Relaxed point defects in Ta7Al9Ru16 (P4/mmm)

Each is one defect in a periodic cell, named by the atoms that it adds and removes. Nearby atoms may have rearranged, and its site needn't be the most stable one. Unless it was free, the lattice is the bulk crystal's, which may come from another functional.

One Ta vacancy (Al36Ru64Ta27, net moment 1.8 μB), relaxed in r2SCAN:
127
Lattice="8.6637 0 0 8.6637 8.6637 0 17.3274 17.3274 24.5053" pbc="T T T"
Al 2.166 2.16 0.026
Al 6.498 2.175 0.01
Al 4.342 4.34 0.01
Al 8.653 4.34 0.01
Al 10.83 6.532 0.025
Al 15.162 6.512 0.004
Al 12.993 8.672 0.014
Al 17.33 8.672 0.014
Ru 4.323 2.177 1.509
Ru 8.673 2.177 1.509
Ru 6.498 4.344 1.487
Ru 10.83 4.316 1.509
Ru 8.677 6.498 1.497
Ru 12.982 6.498 1.497
Ru 15.162 8.672 1.483
Ru 10.83 8.716 1.575
Ta 6.498 2.178 2.981
Ru 10.83 2.252 3.047
Al 8.689 4.324 3
Al 12.97 4.324 3
Ta 10.83 6.467 3.021
Ta 15.162 6.502 2.98
Al 12.999 8.666 2.973
Al 17.324 8.666 2.973
Ru 12.971 10.828 4.538
Ru 17.353 10.828 4.538
Ru 6.498 4.338 4.558
Ru 8.659 6.499 4.557
Ru 13.001 6.499 4.557
Ru 10.83 8.671 4.552
Ru 15.162 8.679 4.558
Ta 8.718 4.331 6.026
Ta 12.941 4.331 6.026
Al 19.493 10.874 6.034
Al 6.498 6.498 6.082
Al 10.83 6.466 6.054
Ta 8.668 8.669 6.068
Ta 12.991 8.669 6.068
Al 15.162 10.842 6.073
Ru 8.668 6.495 7.617
Ru 12.992 6.495 7.617
Ru 10.83 8.668 7.62
Ru 15.162 8.667 7.623
Ru 12.991 10.837 7.618
Ru 17.332 10.837 7.618
Ru 15.162 12.999 7.582
Ru 19.493 12.995 7.626
Ta 6.498 6.496 9.149
Ta 15.162 10.839 9.147
Ta 10.83 6.501 9.158
Al 12.997 8.667 9.159
Al 17.326 8.667 9.159
Ta 19.493 10.833 9.155
Al 17.325 13 9.155
Al 21.661 13 9.155
Ru 10.83 8.667 10.706
Ru 15.162 8.668 10.7
Ru 12.997 10.835 10.704
Ru 17.326 10.835 10.704
Ru 15.162 13 10.701
Ru 19.493 13 10.716
Ru 17.327 15.165 10.705
Ru 21.66 15.165 10.705
Ta 12.996 8.669 12.248
Ta 17.327 8.669 12.248
Al 15.162 10.835 12.247
Al 19.493 10.834 12.249
Ta 17.328 13.001 12.249
Ta 21.659 13.001 12.249
Al 23.825 15.167 12.247
Al 19.493 15.167 12.25
Ru 12.996 10.835 13.79
Ru 17.328 10.835 13.79
Ru 15.162 13.002 13.788
Ru 19.493 13.001 13.795
Ru 17.327 15.168 13.79
Ru 21.66 15.168 13.79
Ru 19.493 17.334 13.79
Ru 23.825 17.334 13.788
Al 17.327 13.002 15.341
Al 21.66 13.002 15.341
Ta 19.493 15.168 15.344
Ta 23.825 15.168 15.342
Al 21.659 17.334 15.34
Al 25.991 17.334 15.34
Ta 23.825 19.5 15.342
Ta 28.157 19.5 15.344
Ru 15.162 13.003 16.873
Ru 19.493 13.003 16.877
Ru 17.328 15.169 16.874
Ru 21.659 15.169 16.874
Ru 19.493 17.335 16.876
Ru 23.825 17.335 16.873
Ru 21.659 19.501 16.874
Ru 25.992 19.501 16.874
Al 19.493 15.171 18.433
Al 23.825 15.17 18.429
Ta 21.659 17.336 18.442
Ta 25.991 17.336 18.442
Al 23.825 19.502 18.43
Al 28.157 19.501 18.433
Ta 25.991 21.667 18.442
Ta 30.323 21.667 18.442
Ru 17.329 15.17 19.956
Ru 21.658 15.17 19.956
Ru 19.493 17.338 19.964
Ru 23.825 17.337 19.953
Ru 21.658 19.502 19.958
Ru 25.992 19.502 19.958
Ru 23.825 21.668 19.954
Ru 28.157 21.668 19.963
Al 21.66 17.338 21.547
Al 25.991 17.338 21.547
Ta 23.825 19.502 21.534
Ta 28.157 19.506 21.545
Al 25.99 21.668 21.547
Al 30.325 21.668 21.547
Ta 28.157 23.835 21.539
Ta 32.489 23.837 21.531
Ru 23.825 17.337 23.037
Ru 21.658 19.505 23.048
Ru 25.993 19.505 23.048
Ru 23.825 21.671 23.036
Ru 25.994 23.835 23.041
Ru 30.32 23.835 23.041
Ru 19.493 17.34 23.057
Ru 28.157 21.677 23.053
